Relaxed point defects in Sc5As4Se (Immm)

Each is one defect in a periodic cell, named by the atoms that it adds and removes. Nearby atoms may have rearranged, and its site needn't be the most stable one. Unless it was free, the lattice is the bulk crystal's, which may come from another functional.

One Se vacancy (As20Sc25Se4), relaxed in r2SCAN:
49
Lattice="7.7413 -5.4672 0 -1.9353 2.7336 -9.6751 5.806 8.2009 9.6751" pbc="T T T"
As -0.006 2.747 -7.767
Sc 3.853 -0.002 -7.639
Sc 5.81 -2.727 -5.826
As 1.943 0 -5.801
As 5.806 0.001 -5.812
Sc 1.933 2.733 -5.818
Sc 3.873 0.001 -3.857
As 0 2.733 -3.863
As 3.863 2.733 -3.874
As 7.741 2.732 -3.88
Sc 3.872 5.472 -3.858
Sc 7.737 -0.006 -3.849
Sc 5.79 -2.736 -2.036
Sc 1.953 2.735 -2.036
Sc 5.808 2.735 -2.032
Sc 9.676 2.733 -2.034
As 1.93 0.015 -1.906
As 5.812 -0.013 -1.908
As 1.928 5.455 -1.908
As 5.805 5.467 -1.913
Se 3.886 -2.734 0
Sc 3.871 0 0
Sc 7.739 0.019 0
Se 3.855 2.734 0
Se 7.74 2.716 0
Sc 3.865 5.466 0.001
Sc 7.747 5.468 -0.001
Se 3.872 8.219 0
Sc 3.873 10.915 0
As 5.811 -0.015 1.906
As 9.669 -0.011 1.907
As 5.807 5.467 1.913
As 9.684 5.479 1.908
Sc 1.951 2.736 2.036
Sc 5.807 2.734 2.031
Sc 9.677 2.734 2.034
Sc 5.804 8.199 2.032
Sc 7.741 -0.006 3.851
As 3.863 2.732 3.872
As 7.741 2.732 3.88
As 11.612 2.736 3.88
Sc 3.871 5.472 3.859
Sc 7.74 5.462 3.858
Sc 9.676 2.729 5.816
As 5.806 5.468 5.795
As 9.685 5.469 5.803
Sc 5.807 8.207 5.824
Sc 7.74 5.467 7.644
As 11.62 2.745 7.768
